Relaxed surfaces of La4Pb4Ti7O24 (P1)

Miller indices refer to the conventional cell with roughly a = 5.6 Å, b = 5.6 Å, c = 17.8 Å, alpha = 90.0°, beta = 90.0°, gamma = 120.0°. A slab's termination, or an adsorbate's site, needn't be the most stable one. Unless it was free, the lattice is the bulk crystal's, which may come from another functional.

A (001) slab (4 La, 24 O, 4 Pb and 7 Ti atoms), relaxed in r2SCAN with the first 19 atoms held:
39
Lattice="5.564 0 0 -2.7751 4.8468 0 0 0 31.8096" pbc="T T F"
La 2.76 4.727 12.499
O 0.242 4.807 12.649
O 1.261 2.17 12.709
O -1.491 2.632 12.657
Ti 2.765 1.495 13.679
O 4.409 0.904 14.758
Pb -0.05 3.059 14.802
O 2.744 3.26 14.848
O 1.575 0.692 14.928
Ti 2.753 4.718 15.982
Pb 2.677 1.383 17.104
O 0.143 1.679 17.138
O 1.374 4.21 17.147
O -1.401 4.049 17.201
Ti -0.035 3.126 18.266
Pb 2.756 4.722 19.384
O 2.638 0.066 19.45
O -1.262 2.373 19.474
O 1.462 2.668 19.459
O 3.226 3.202 8.145
O 3.962 0.277 8.179
O 1.085 1.097 8.176
La -0.016 3.135 8.201
Ti 2.769 4.738 9.013
Pb 2.753 1.508 9.94
O -0.201 1.546 10.437
O 1.518 3.76 10.442
O -1.227 4.133 10.372
Ti -0.02 3.123 11.442
Ti 2.758 1.588 20.559
O 3.941 0.592 21.711
O 1.289 1.178 21.691
O 3.117 3.227 21.683
La -0.006 3.249 21.872
Ti -0.003 0.014 23.011
O -0.439 1.621 23.79
La 2.787 1.647 23.829
O 1.647 3.693 23.818
O -1.167 4.475 23.783
